Relaxed point defects in Na2Zn3O4 (C2/c)

Each is one defect in a periodic cell, named by the atoms that it adds and removes. Nearby atoms may have rearranged, and its site needn't be the most stable one. Unless it was free, the lattice is the bulk crystal's, which may come from another functional.

O in place of one Zn atom (Na20O41Zn29, charge -2), loosely relaxed in r2SCAN:
90
Lattice="8.9465 2.7932 -5.438 7.3098 -8.3795 -0.032 -5.6731 -8.3795 -5.3741" pbc="T T T"
Zn 2.887 -5.776 -9.471
O 5.661 -6.597 -9.386
O 6.767 -9.291 -9.304
Zn 7.218 -13.391 -8.698
O 9.077 -12.707 -8.527
Na 11.246 -11.461 -8.538
Na 4.376 -8.801 -8.37
Zn 7.106 -7.603 -8.427
Na 8.523 -10.368 -8.203
O 8.879 -6.932 -8.137
Na 8.259 -4.858 -7.908
O 3.221 -12.396 -7.843
O 3.115 -6.749 -7.773
Zn 5.135 -11.866 -7.665
Na 1.062 -7.948 -7.686
Zn 12.354 -8.968 -7.627
Zn 4.983 -6.048 -7.595
O 10.58 -9.636 -7.449
O 6.535 -12.986 -6.856
Zn 9.496 -8.195 -6.796
O 12.182 -7.213 -6.756
Zn 1.98 -5.327 -6.781
O 4.876 -4.318 -6.791
Zn 9.366 -2.534 -6.785
O 6.625 -1.548 -6.773
Zn 2.202 -10.928 -6.701
O 4.968 -10.231 -6.713
O -0.926 -10.133 -6.674
O -2.459 -7.26 -6.72
O 6.132 -7.316 -6.654
O 1.287 -12.585 -6.056
Zn 13.657 -6.218 -5.979
Zn 6.341 -3.279 -5.956
Zn 6.323 -9.083 -5.909
Zn -0.94 -6.3 -5.914
Na 10.454 -5.208 -5.857
Na 3.348 -13.512 -5.753
O 8.214 -9.577 -5.781
O 8.225 -3.983 -5.803
O 8.267 1.611 -5.797
Na 3.316 -7.749 -5.714
O 0.951 -6.819 -5.719
Zn -1.263 -11.72 -5.649
Na 3.18 -2.361 -5.586
Na 0.275 -14.562 -5.252
Na 7.421 -11.671 -5.252
Na 7.539 -6.175 -5.314
O 2.455 -9.721 -5.224
O 2.344 -15.54 -5.088
O 2.334 -4.393 -5.063
O 9.571 -1.561 -5.075
Na 0.279 -9.309 -4.968
O 9.7 -7.207 -5.024
Zn 4.273 -4.918 -4.955
Na 7.447 -0.398 -4.994
O 0.367 -12.4 -4.89
Zn 4.182 -10.527 -4.859
Zn 11.607 -7.796 -4.906
Zn -3.073 -7.732 -4.859
Zn 11.442 -2.271 -4.903
O 11.407 -4.029 -4.162
Zn 8.559 -8.621 -4.094
O 13.11 -6.782 -4.097
O -1.705 -6.578 -4.088
Zn 1.264 -5.81 -4.058
O 5.65 -3.796 -4.148
Zn 8.488 -2.977 -4.086
O 4.081 -12.257 -4.023
O 5.664 -9.508 -4.034
O 4.149 -6.569 -4.001
O 4.089 -1.1 -3.96
Zn 5.518 -7.765 -3.258
Zn -1.771 -4.873 -3.207
Na 2.178 -9.048 -3.064
O 7.441 -7.185 -3.126
Na 9.672 -6.062 -3.086
O 0.159 -4.367 -3.079
Zn 5.506 -2.184 -3.108
Na 2.324 -3.276 -2.997
O 7.396 -1.616 -3.042
Na 6.643 -5.107 -2.651
O 1.528 -6.783 -2.362
Na -0.724 -2.354 -2.351
O 1.505 -1.23 -2.339
Zn 3.43 -6.2 -2.169
Zn 3.407 -0.605 -2.162
Zn 7.736 -8.158 -1.412
O 4.856 -7.301 -1.413
O 3.15 -4.494 -1.28
Na 1.538 -2.309 -0.245

O in place of one Zn atom (Na20O41Zn29, charge +1, atomic moments summing to 0.9 μB), loosely relaxed in r2SCAN:
90
Lattice="8.9465 2.7932 -5.438 7.3098 -8.3795 -0.032 -5.6731 -8.3795 -5.3741" pbc="T T T"
Na 8.974 -11.65 -10.583
O 7.047 -9.251 -9.533
Zn 2.797 -5.741 -9.501
O 6.094 -6.038 -9.213
Zn 7.134 -13.355 -8.659
Na 11.332 -11.645 -8.611
O 9.028 -12.742 -8.472
Na 3.907 -8.943 -8.384
Zn 7.253 -7.737 -8.449
O 9.117 -7.181 -8.448
Na 8.156 -10.654 -7.892
O 3.143 -12.394 -7.751
O 10.461 -9.629 -7.824
Na 0.976 -7.894 -7.832
O 3.191 -6.773 -7.832
Zn 12.372 -9.049 -7.654
Na 8.369 -5.149 -7.741
Zn 5.052 -11.804 -7.592
Zn 4.987 -6.093 -7.448
O 4.948 -15.431 -7.029
O 6.535 -12.818 -6.785
O -0.902 -9.999 -6.754
Zn 9.472 -8.22 -6.771
O 6.357 -7.289 -6.791
O 12.2 -7.344 -6.78
Zn 2.052 -5.33 -6.757
Zn 9.343 -2.595 -6.784
O 6.517 -1.718 -6.819
Zn 2.038 -11.032 -6.732
O 4.864 -10.092 -6.726
O 4.789 -4.354 -6.695
Zn -0.897 -6.255 -6.115
Zn 13.66 -6.271 -6.004
Zn -1.054 -11.733 -5.916
Zn 6.295 -9.044 -5.903
Zn 6.32 -3.399 -5.896
Na 3.446 -13.848 -5.843
O 8.211 -9.567 -5.818
O 0.945 -6.803 -5.77
Na 10.579 -5.13 -5.765
O 8.227 -4.024 -5.768
Na 3.237 -2.416 -5.811
O 8.256 1.529 -5.773
O 0.809 -12.35 -5.748
Na 3.166 -7.959 -5.749
O 2.066 -15.518 -5.165
Na 7.479 -11.653 -5.116
Na 0.136 -8.895 -5.084
O 9.658 -7.177 -5.124
Na 7.383 -6.097 -5.146
O 9.587 -1.556 -5.114
Na 7.428 -0.514 -5.13
O 2.347 -10.011 -5.046
O 2.332 -4.393 -5.026
Zn 11.477 -2.167 -4.972
Zn 4.236 -10.665 -4.896
Zn 11.565 -7.799 -4.906
Zn 4.24 -4.964 -4.824
O -2.764 -7.588 -4.47
O 4.014 -12.436 -4.102
Zn 1.254 -11.423 -4.068
O 5.658 -9.581 -4.06
Zn 8.546 -8.602 -4.108
O -1.554 -6.855 -4.066
O 4.062 -6.73 -4.074
O 12.998 -6.693 -4.139
Zn 1.291 -5.822 -4.056
O 11.395 -3.863 -4.075
Zn 8.491 -3.018 -4.078
O 4.019 -1.151 -4.052
O 5.686 -3.901 -4.044
Zn 5.498 -7.825 -3.253
Na 9.546 -5.973 -3.236
Zn -1.806 -4.944 -3.231
Zn 5.483 -2.167 -3.191
O 7.394 -7.205 -3.139
O 0.063 -4.484 -3.1
Na 2.403 -8.883 -3.022
Na 2.458 -3.182 -3.021
O 7.401 -1.606 -3.05
O 1.511 -6.817 -2.357
Na 6.609 -5.148 -2.371
Na -0.614 -2.353 -2.356
O 1.531 -1.169 -2.331
Zn 3.427 -6.217 -2.214
Zn 3.416 -0.476 -2.212
Zn 7.725 -8.162 -1.404
O 4.815 -7.341 -1.42
O 3.243 -4.506 -1.353
Na 1.633 -2.171 -0.196

O in place of one Zn atom (Na20O41Zn29, charge -1, atomic moments summing to 0.9 μB), loosely relaxed in r2SCAN:
90
Lattice="8.9465 2.7932 -5.438 7.3098 -8.3795 -0.032 -5.6731 -8.3795 -5.3741" pbc="T T T"
Zn 2.857 -5.783 -9.476
O 5.657 -6.646 -9.406
O 6.895 -9.33 -9.331
Zn 7.19 -13.405 -8.68
O 9.054 -12.716 -8.517
Na 11.256 -11.526 -8.514
Na 4.342 -8.771 -8.394
Zn 7.126 -7.6 -8.444
O 8.899 -6.925 -8.183
Na 8.426 -10.481 -8.036
Na 8.258 -4.859 -7.902
O 3.183 -12.385 -7.795
O 3.111 -6.745 -7.776
Zn 12.331 -8.978 -7.653
Na 1.052 -7.931 -7.703
Zn 5.124 -11.857 -7.648
Zn 4.985 -6.066 -7.604
O 10.528 -9.643 -7.539
O 6.518 -12.973 -6.837
Zn 2.3 -10.841 -6.75
Zn 9.48 -8.18 -6.826
O 12.173 -7.237 -6.768
Zn 1.985 -5.332 -6.771
O 4.879 -4.348 -6.775
Zn 9.354 -2.546 -6.78
O 6.575 -1.573 -6.78
O 4.93 -10.203 -6.736
O -0.866 -10.107 -6.677
O -2.463 -7.268 -6.717
O 6.159 -7.327 -6.686
O 1.26 -12.529 -5.979
Zn 13.646 -6.223 -5.998
Zn 6.319 -9.085 -5.923
Zn -0.951 -6.298 -5.905
Na 10.461 -5.209 -5.854
Zn 6.336 -3.302 -5.946
Na 3.402 -13.55 -5.75
O 8.214 -9.587 -5.795
O 8.228 -3.986 -5.794
O 8.257 1.607 -5.804
Na 3.305 -7.755 -5.72
O 0.942 -6.817 -5.713
Zn -1.286 -11.614 -5.626
Na 3.152 -2.34 -5.608
Na 7.528 -6.177 -5.309
Na 0.223 -14.563 -5.195
Na 7.424 -11.682 -5.205
O 2.451 -9.738 -5.212
O 2.328 -15.538 -5.089
O 2.336 -4.388 -5.057
O 9.6 -1.565 -5.079
Na 0.299 -9.151 -4.993
O 9.696 -7.226 -5.048
Na 7.423 -0.406 -5.027
Zn -3.086 -7.765 -4.861
Zn 11.602 -7.801 -4.909
Zn 4.271 -4.922 -4.937
Zn 11.463 -2.274 -4.921
O 0.457 -12.339 -4.844
Zn 4.194 -10.52 -4.845
O 5.678 -9.507 -4.051
Zn 8.554 -8.63 -4.101
O 13.093 -6.773 -4.112
O -1.729 -6.594 -4.087
Zn 1.269 -5.806 -4.053
O 11.382 -4.017 -4.137
O 5.669 -3.82 -4.125
Zn 8.502 -2.984 -4.093
O 4.074 -12.259 -4.036
O 4.144 -6.586 -4.007
O 4.094 -1.112 -3.966
Zn 5.527 -7.763 -3.268
Zn -1.785 -4.891 -3.199
Na 2.197 -9.015 -3.065
O 7.448 -7.183 -3.131
Na 9.678 -6.06 -3.1
O 0.146 -4.378 -3.063
Zn 5.522 -2.182 -3.133
O 7.412 -1.601 -3.069
Na 2.342 -3.3 -2.973
Na 6.675 -5.111 -2.622
Na -0.726 -2.345 -2.366
O 1.542 -6.765 -2.349
O 1.512 -1.234 -2.346
Zn 3.448 -6.207 -2.172
Zn 3.411 -0.608 -2.171
Zn 7.727 -8.155 -1.419
O 4.882 -7.3 -1.411
O 3.264 -4.498 -1.256
Na 1.453 -2.287 -0.268

Na in place of one O atom (Na21O39Zn30, charge +1), relaxed in r2SCAN:
90
Lattice="8.9465 2.7932 -5.438 7.3098 -8.3795 -0.032 -5.6731 -8.3795 -5.3741" pbc="T T T"
Na 10.145 -11.132 -9.537
O 7.304 -9.509 -9.449
Zn 2.941 -5.74 -9.405
O 5.715 -6.661 -9.3
Zn 7.162 -7.778 -8.588
Zn 7.085 -13.483 -8.496
O 8.975 -12.767 -8.514
O 9.08 -7.159 -8.457
Na 3.942 -8.794 -8.394
Na 5.026 -3.37 -8.373
O 10.465 -9.629 -7.855
O 3.183 -12.402 -7.755
Na 0.95 -7.914 -7.791
Na 8.288 -5.117 -7.821
Na 8.019 -10.777 -7.692
Zn 12.375 -9.061 -7.655
O 3.244 -6.71 -7.701
Zn 5.068 -11.75 -7.648
Zn 5.163 -6.082 -7.356
O 4.915 -10.054 -6.754
Zn 9.338 -8.206 -6.783
Zn 2.077 -5.348 -6.762
Zn 9.398 -2.633 -6.765
O 6.339 -1.996 -6.833
O 6.467 -12.832 -6.729
Zn 2.073 -11.001 -6.725
O -0.801 -10.071 -6.715
O 12.279 -7.396 -6.739
O 6.578 -7.315 -6.734
O -2.365 -7.246 -6.7
Zn -0.96 -11.779 -5.85
Zn 6.351 -9.008 -5.887
Zn 13.686 -6.288 -5.921
Zn 6.314 -3.708 -5.911
Na 3.518 -13.592 -5.824
Zn -0.935 -6.19 -5.825
Na 3.16 -2.303 -5.75
O 0.943 -12.362 -5.684
O 8.28 -9.619 -5.742
Na 3.172 -7.908 -5.722
O 0.957 -6.765 -5.743
Na 10.529 -5.122 -5.727
O 8.284 -4.039 -5.745
O 8.287 1.593 -5.705
Na 7.336 -0.606 -5.201
Na 0.181 -8.841 -5.07
O 9.668 -7.205 -5.083
Na 7.519 -6.135 -5.066
Zn 4.38 -5.061 -5.055
O 2.462 -4.392 -5.068
Na 13.592 -3.391 -5.123
O 9.568 -1.548 -5.094
O 2.467 -15.535 -4.981
Na 7.44 -11.628 -5.043
O 2.394 -9.947 -5.043
Zn 4.285 -10.599 -4.904
Zn -2.957 -7.891 -4.911
Zn 11.552 -7.839 -4.92
Zn 11.42 -2.036 -4.858
O 5.737 -9.566 -4.066
O 4.119 -6.72 -4.08
O 12.947 -6.727 -4.093
Zn 1.336 -5.779 -4.054
O 11.5 -3.848 -4.083
Zn 8.475 -3.027 -4.06
O 4.136 -12.332 -4.044
Zn 1.256 -11.256 -4.031
Zn 8.581 -8.631 -4.044
O -1.676 -6.657 -4.008
O 5.694 -3.96 -4.02
O 4.07 -1.167 -4.009
Zn 5.545 -7.816 -3.257
Zn -1.638 -4.882 -3.185
Zn 5.52 -2.221 -3.199
Na 9.653 -6.097 -3.072
Na 2.488 -8.854 -2.95
O 7.447 -7.211 -3.033
O 0.218 -4.346 -2.999
Na 2.511 -3.263 -2.977
O 7.425 -1.605 -3.05
O 1.533 -6.805 -2.366
Zn 3.454 -6.201 -2.293
Na 6.589 -5.179 -2.298
Na -0.541 -2.237 -2.347
O 1.561 -1.194 -2.283
Zn 3.464 -0.603 -2.175
O 4.791 -7.415 -1.454
Zn 7.728 -8.127 -1.312
O 3.338 -4.588 -1.254
Na 1.48 -2.238 -0.229

Na in place of one O atom (Na21O39Zn30, charge +3), relaxed in r2SCAN:
90
Lattice="8.9465 2.7932 -5.438 7.3098 -8.3795 -0.032 -5.6731 -8.3795 -5.3741" pbc="T T T"
Na 8.053 -11.64 -10.533
Na 10.384 -11.08 -9.622
O 7.378 -9.551 -9.486
O 5.886 -6.765 -9.459
Zn 2.886 -5.706 -9.478
Zn 7.327 -7.819 -8.686
Zn 7.164 -13.389 -8.618
O 9.078 -12.706 -8.558
O 9.158 -7.12 -8.461
Na 3.751 -8.853 -8.402
O 10.413 -9.609 -7.884
Zn 12.342 -9.183 -7.791
O 3.281 -12.36 -7.719
Na 8.199 -10.735 -7.697
Na 0.597 -8.082 -7.729
O 3.348 -6.517 -7.683
Na 8.217 -5.229 -7.656
Zn 5.174 -11.675 -7.631
Zn 5.184 -6.595 -7.632
Na 4.026 -3.77 -7.55
O 5.88 -2.526 -7.124
O 6.596 -12.791 -6.788
O 4.969 -9.935 -6.818
Zn 9.368 -8.146 -6.79
O 6.721 -7.142 -6.75
Zn 1.92 -5.315 -6.75
Zn 2.101 -11.004 -6.717
O -0.763 -10.036 -6.702
O 12.54 -7.622 -6.717
O -2.368 -7.263 -6.719
Zn 9.408 -2.603 -6.745
Zn 13.73 -6.252 -5.951
Zn -0.943 -6.172 -6.031
Zn -0.972 -11.762 -5.902
Zn 6.395 -8.916 -5.935
Na 3.55 -13.602 -5.83
O 8.279 -9.523 -5.759
O 0.977 -6.748 -5.791
O 0.935 -12.355 -5.724
Na 3.07 -7.838 -5.694
Na 10.498 -5.062 -5.674
O 8.306 -3.997 -5.679
O 8.334 1.601 -5.731
Zn 6.47 -3.419 -5.639
Na 3.158 -1.989 -5.633
O 2.689 -4.119 -5.419
O 2.415 -9.935 -5.063
O 9.747 -7.174 -5.091
O 9.583 -1.523 -5.091
Na 7.257 -0.393 -5.081
O 2.558 -15.584 -4.977
Na 7.358 -11.568 -5.038
Zn 4.322 -10.51 -4.951
Na 0.112 -8.794 -5.013
Na 7.527 -6.059 -4.965
Zn 11.63 -7.767 -4.931
Zn 11.454 -2.006 -4.867
Zn -2.885 -7.825 -4.832
Zn 4.128 -4.995 -4.609
O 4.216 -12.274 -4.139
Zn 1.254 -11.24 -4.078
O 5.775 -9.485 -4.121
O -1.31 -6.805 -4.096
O 13.066 -6.696 -4.099
O 11.516 -3.809 -4.1
Zn 8.56 -8.579 -4.049
O 4.091 -6.769 -4.041
Zn 0.788 -6.12 -3.954
O 5.703 -4.05 -4.024
Zn 8.637 -2.987 -4.002
O 4.25 -1.072 -3.959
Zn -1.834 -5.112 -3.26
Zn 5.566 -7.8 -3.216
Na 9.721 -6.067 -3.068
Zn 5.527 -2.283 -3.14
O 7.412 -1.637 -3.073
O 7.475 -7.189 -3.009
O 0.067 -4.448 -3.013
Na 2.263 -3.36 -3.016
Na 2.553 -8.953 -2.878
Na 6.654 -10.64 -2.413
O 1.559 -1.237 -2.35
O 1.478 -6.871 -2.299
Na 6.646 -5.199 -2.254
Zn 3.357 -6.256 -2.237
Zn 3.435 -0.655 -2.172
O 4.758 -7.391 -1.443
Zn 7.828 -8.148 -1.322
O 3.302 -4.551 -1.317
Na 1.486 -2.254 -0.282

Na in place of one O atom (Na21O39Zn30, charge +2, atomic moments summing to 0.6 μB), relaxed in r2SCAN:
90
Lattice="8.9465 2.7932 -5.438 7.3098 -8.3795 -0.032 -5.6731 -8.3795 -5.3741" pbc="T T T"
Na 7.958 -11.739 -10.496
Na 10.195 -11.129 -9.513
O 7.343 -9.517 -9.456
O 5.743 -6.736 -9.368
Zn 2.877 -5.721 -9.434
Zn 7.218 -7.782 -8.613
Zn 7.072 -13.475 -8.518
O 8.971 -12.762 -8.518
O 9.098 -7.144 -8.453
Na 3.846 -8.839 -8.409
Na 5.095 -3.459 -8.329
O 10.46 -9.616 -7.852
Na 0.87 -7.945 -7.771
Na 8.295 -5.109 -7.792
O 3.213 -12.397 -7.733
Na 8.037 -10.768 -7.698
Zn 12.363 -9.052 -7.7
O 3.21 -6.704 -7.713
Zn 5.101 -11.733 -7.612
Zn 5.091 -6.336 -7.488
O 6.322 -2.005 -6.873
O 4.924 -10.006 -6.778
Zn 9.367 -8.19 -6.779
Zn 2.014 -5.339 -6.768
Zn 9.438 -2.618 -6.767
O 6.492 -12.832 -6.725
Zn 2.068 -11.017 -6.729
O -0.787 -10.068 -6.725
O 12.289 -7.412 -6.743
O -2.354 -7.261 -6.701
O 6.594 -7.243 -6.739
Zn -0.957 -11.779 -5.866
Zn 6.36 -8.973 -5.905
Zn 13.674 -6.284 -5.931
Na 3.518 -13.599 -5.81
O 8.269 -9.586 -5.759
Zn -0.95 -6.19 -5.828
Na 3.124 -2.287 -5.758
O 0.942 -12.376 -5.689
Na 3.11 -7.908 -5.721
O 0.947 -6.761 -5.739
Na 10.541 -5.13 -5.71
O 8.324 -4.031 -5.717
Zn 6.442 -3.484 -5.725
O 8.28 1.593 -5.715
Na 7.343 -0.562 -5.214
O 2.383 -9.955 -5.061
Na 0.168 -8.837 -5.057
O 9.678 -7.203 -5.072
O 2.442 -4.385 -5.08
O 9.584 -1.543 -5.094
O 2.483 -15.558 -4.963
Na 7.418 -11.59 -5.043
Na 7.526 -6.111 -5.049
Zn 4.284 -10.565 -4.923
Zn -2.948 -7.92 -4.923
Zn 11.558 -7.849 -4.923
Zn 4.28 -5.056 -4.879
Zn 11.444 -2.013 -4.847
O 4.156 -12.309 -4.065
O 5.745 -9.549 -4.09
O 4.088 -6.773 -4.068
O 12.95 -6.729 -4.097
O 11.496 -3.826 -4.074
Zn 1.244 -11.262 -4.042
Zn 8.571 -8.617 -4.047
O -1.686 -6.676 -3.996
Zn 1.29 -5.79 -4.044
O 5.677 -4.006 -4.043
Zn 8.604 -3.02 -4.031
O 4.082 -1.191 -4.022
Zn 5.552 -7.823 -3.244
Zn -1.632 -4.872 -3.23
Zn 5.519 -2.224 -3.191
Na 9.667 -6.101 -3.056
O 7.413 -1.639 -3.081
Na 2.482 -8.865 -2.961
O 7.447 -7.201 -3.028
O 0.214 -4.342 -3.002
Na 2.461 -3.258 -2.968
O 1.526 -6.81 -2.36
Na -0.559 -2.22 -2.363
Zn 3.437 -6.234 -2.253
Na 6.601 -5.201 -2.271
O 1.557 -1.192 -2.296
Zn 3.458 -0.617 -2.185
O 4.804 -7.404 -1.443
Zn 7.74 -8.127 -1.314
O 3.331 -4.581 -1.269
Na 1.464 -2.256 -0.256

Zn in place of one O atom (Na20O39Zn31, charge +2), loosely relaxed in r2SCAN:
90
Lattice="8.9465 2.7932 -5.438 7.3098 -8.3795 -0.032 -5.6731 -8.3795 -5.3741" pbc="T T T"
Na 8.85 -11.626 -10.585
O 7.35 -9.461 -9.51
O 5.684 -6.723 -9.461
Zn 2.842 -5.781 -9.47
Na 10.855 -11.445 -8.76
Zn 7.115 -13.371 -8.636
Zn 7.156 -7.744 -8.642
O 9.018 -12.75 -8.504
O 9.056 -7.162 -8.489
Na 3.956 -8.857 -8.444
Zn 5.929 -4.135 -7.93
Na 8.11 -10.689 -7.796
O 10.446 -9.545 -7.779
Na 0.901 -7.938 -7.785
Na 8.524 -5.127 -7.78
O 3.185 -12.392 -7.741
O 3.133 -6.763 -7.736
Zn 5.09 -11.776 -7.553
Zn 12.365 -9.033 -7.646
Zn 5.002 -6.292 -7.578
Zn 2.056 -10.98 -6.756
O -0.786 -10.041 -6.768
O 4.873 -10.041 -6.754
Zn 9.359 -8.145 -6.788
O 6.459 -7.271 -6.785
O 12.228 -7.329 -6.769
Zn 1.965 -5.368 -6.778
Zn 9.43 -2.572 -6.78
O 6.509 -1.771 -6.83
O 6.532 -12.848 -6.749
O -2.381 -7.261 -6.699
Zn 13.646 -6.25 -5.957
Zn -0.954 -11.758 -5.911
Zn 6.316 -8.99 -5.921
Zn -0.974 -6.202 -5.903
Na 3.181 -13.511 -5.75
O 8.231 -9.56 -5.785
O 8.317 -4.006 -5.753
O 8.25 1.572 -5.768
O 0.944 -12.407 -5.733
Na 3.139 -7.942 -5.745
O 0.906 -6.778 -5.715
Na 10.592 -5.132 -5.714
Zn 6.487 -3.299 -5.705
Na 3.089 -2.252 -5.723
O 2.319 -15.552 -5.09
Na 7.451 -11.595 -5.108
O 2.326 -9.975 -5.065
Na 0.15 -8.878 -5.088
O 9.661 -7.165 -5.089
Na 7.481 -6.091 -5.15
O 2.421 -4.375 -5.112
O 9.674 -1.57 -5.101
Na 7.442 -0.481 -5.144
Zn -3.122 -7.881 -5.008
Zn 4.231 -10.564 -4.91
Zn 11.555 -7.802 -4.934
Zn 11.586 -2.138 -4.928
Zn 4.193 -5.005 -4.701
O 4.077 -12.303 -4.06
Zn 1.191 -11.361 -4.055
O 5.688 -9.535 -4.086
Zn 8.538 -8.577 -4.088
O 4.037 -6.768 -4.054
O 12.971 -6.708 -4.104
O 5.644 -3.941 -4.118
Zn 8.706 -3.016 -4.051
Zn 1.291 -5.8 -4.048
O 11.396 -3.849 -4.047
O 4.076 -1.148 -4.046
O -1.727 -6.702 -3.919
Zn 5.518 -7.802 -3.258
Zn -1.675 -4.773 -3.301
Zn 5.525 -2.167 -3.221
O 7.41 -7.17 -3.103
Na 9.656 -6.069 -3.051
O 0.196 -4.359 -3.062
O 7.43 -1.641 -3.12
Na 2.459 -8.865 -3.025
Na 2.379 -3.223 -3.015
Na 6.683 -10.638 -2.414
Na 6.661 -5.112 -2.408
O 1.554 -6.786 -2.346
O 1.527 -1.173 -2.346
Zn 3.451 -6.231 -2.158
Zn 3.434 -0.612 -2.21
Zn 7.647 -8.155 -1.403
O 4.858 -7.342 -1.412
O 3.306 -4.485 -1.365
Na 1.51 -2.318 -0.332

Zn in place of one O atom (Na20O39Zn31, charge +4), loosely relaxed in r2SCAN:
90
Lattice="8.9465 2.7932 -5.438 7.3098 -8.3795 -0.032 -5.6731 -8.3795 -5.3741" pbc="T T T"
Na 8.465 -11.667 -10.678
O 7.183 -9.234 -9.509
Zn 2.9 -5.639 -9.399
O 5.847 -6.315 -9.262
Na 10.62 -11.199 -8.955
Zn 5.567 -4.305 -8.678
Zn 7.108 -13.332 -8.6
Zn 7.245 -7.583 -8.57
O 9.012 -12.692 -8.506
Na 3.789 -8.924 -8.371
O 9.116 -7.026 -8.442
O 3.187 -12.333 -7.76
Na 7.919 -10.596 -7.809
O 10.434 -9.377 -7.793
Na 8.401 -5.018 -7.803
Zn 12.377 -9.359 -7.701
Na 0.69 -7.979 -7.748
O 3.214 -6.65 -7.683
Zn 5.073 -11.677 -7.553
Zn 5.008 -6.57 -7.365
O 5.103 -3.138 -7.278
O -2.114 -7.298 -6.959
O -0.682 -10.045 -6.775
Zn 1.968 -5.275 -6.754
Zn 9.418 -2.537 -6.781
O 6.542 -12.722 -6.72
Zn 2.005 -10.955 -6.726
O 4.934 -9.927 -6.746
Zn 9.367 -8.084 -6.748
O 6.602 -7.117 -6.66
O 13.045 -8.173 -6.409
Zn -0.888 -6.125 -6.008
Zn -0.933 -11.716 -5.869
Zn 6.363 -8.92 -5.855
Zn 6.316 -3.521 -5.91
Na 3.168 -2.352 -5.882
Na 3.156 -13.428 -5.772
O 8.26 -9.463 -5.757
O 0.962 -6.73 -5.753
Zn 13.712 -6.386 -5.849
O 8.172 -3.859 -5.813
Na 3.018 -7.881 -5.696
Na 10.675 -5.052 -5.665
O 0.937 -12.438 -5.642
Na 10.507 0.58 -5.568
O 8.383 1.682 -5.64
Zn -2.861 -7.988 -5.393
Na 7.547 -11.484 -5.062
O 2.363 -9.948 -5.054
Na 0.165 -8.78 -5.05
O 9.825 -7.152 -5.07
O 9.618 -1.509 -5.117
Na 7.488 -0.431 -5.063
Na 7.611 -6.021 -4.995
O 2.396 -4.365 -5.034
O 2.624 -15.509 -4.94
Zn 4.273 -10.492 -4.906
Zn 11.663 -7.955 -4.924
Zn 11.519 -2.042 -4.922
Zn 4.142 -4.981 -4.558
O 5.719 -4.036 -4.152
O 4.126 -12.281 -4.091
O 5.741 -9.523 -4.056
O -1.631 -6.702 -4.131
O 12.897 -6.659 -4.072
Zn 8.594 -2.979 -4.071
O 4.057 -1.328 -4.096
Zn 1.187 -11.238 -4.049
Zn 8.617 -8.563 -4.032
O 4.06 -6.791 -4.041
Zn 1.259 -5.79 -4.043
O 11.457 -3.74 -4.018
Zn -1.614 -4.824 -3.655
Zn 5.555 -2.26 -3.282
Zn 5.54 -7.805 -3.207
Na 9.796 -6.008 -3.072
O 7.405 -1.617 -3.094
Na 2.531 -8.862 -2.954
O 7.442 -7.162 -2.992
O 0.101 -4.333 -3.027
Na 2.355 -3.24 -2.936
Na 6.691 -5.077 -2.371
Na 6.592 -10.625 -2.316
O 1.497 -6.757 -2.339
O 1.584 -1.157 -2.256
Zn 3.513 -0.735 -2.312
Zn 3.403 -6.252 -2.198
O 4.587 -7.603 -1.441
Zn 7.714 -8.147 -1.332
O 3.415 -4.56 -1.315

Zn in place of one O atom (Na20O39Zn31, charge -2), loosely relaxed in r2SCAN:
90
Lattice="8.9465 2.7932 -5.438 7.3098 -8.3795 -0.032 -5.6731 -8.3795 -5.3741" pbc="T T T"
Na 8.569 -11.573 -10.506
O 5.845 -6.909 -9.729
O 7.408 -9.627 -9.465
Zn 2.921 -5.689 -9.518
Na 10.911 -11.097 -9.24
Zn 7.192 -7.86 -8.688
Zn 7.186 -13.442 -8.601
O 9.082 -12.743 -8.514
O 9.05 -7.115 -8.456
Na 3.924 -9.017 -8.379
O 3.05 -6.972 -7.924
Zn 4.995 -6.422 -7.899
O 10.456 -9.502 -7.761
O 3.202 -12.433 -7.73
Zn 5.114 -11.806 -7.668
Na 8.218 -10.782 -7.714
Na 0.919 -7.976 -7.712
Na 8.192 -5.128 -7.738
Zn 12.418 -9.088 -7.543
Zn 5.034 -4.15 -7.432
O 6.452 -7.349 -6.89
O 6.536 -12.858 -6.792
Zn 9.346 -8.142 -6.771
O 12.182 -7.292 -6.771
Zn 2.185 -5.413 -6.788
Zn 9.273 -2.571 -6.774
Zn 2.069 -11.039 -6.685
O 4.915 -10.14 -6.728
O -0.755 -9.995 -6.683
O -2.435 -7.207 -6.672
O 6.763 -1.439 -6.671
Zn 13.635 -6.224 -5.983
Zn -0.966 -11.722 -5.861
Zn 6.315 -9.008 -5.93
Zn -0.912 -6.23 -5.929
Na 3.637 -13.657 -5.848
O 8.233 -9.601 -5.78
O 1.013 -6.777 -5.775
Na 10.483 -5.116 -5.758
O 8.234 1.612 -5.821
Na 3.213 -7.873 -5.735
O 8.179 -3.992 -5.747
Zn 6.281 -3.154 -5.725
Na 3.148 -2.276 -5.724
O 0.94 -12.39 -5.622
O 2.312 -15.501 -5.27
Na 7.374 -11.641 -5.065
O 9.66 -7.178 -5.084
Na 7.217 -6.03 -5.136
Zn 4.403 -4.931 -5.055
O 2.378 -4.362 -5.084
O 2.369 -9.929 -5.037
Na 0.014 -8.727 -4.982
O 9.639 -1.643 -5.041
Zn 4.252 -10.62 -4.874
Zn 11.57 -7.814 -4.916
Zn 11.53 -2.151 -4.917
Na 7.473 -0.314 -4.9
Zn -3.156 -7.708 -4.523
O 5.669 -9.505 -4.082
Zn 8.528 -8.611 -4.101
O 13.029 -6.764 -4.102
O -1.427 -6.744 -4.086
O 4.094 -6.621 -4.064
Zn 1.229 -5.775 -4.06
O 11.484 -3.932 -4.112
O 4.073 -12.343 -4.021
Zn 1.233 -11.248 -4.008
Zn 8.458 -3.067 -4.035
O 4.063 -1.12 -3.96
O 5.78 -3.954 -3.843
Zn 5.475 -7.761 -3.252
O 7.398 -7.203 -3.162
Na 9.599 -6.118 -3.095
Zn -1.846 -5.099 -3.092
O 0.113 -4.386 -3.054
Na 2.418 -3.251 -3.06
Zn 5.503 -2.193 -3.141
Na 2.389 -8.809 -2.997
O 7.446 -1.633 -2.996
O 1.534 -1.226 -2.386
O 1.51 -6.769 -2.328
Zn 3.416 -6.122 -2.255
Na -0.859 -2.41 -2.338
Na 6.684 -5.242 -2.208
Zn 3.412 -0.579 -2.07
Zn 7.723 -8.207 -1.459
O 4.789 -7.287 -1.414
O 3.278 -4.435 -1.308
Na 1.4 -2.395 -0.433
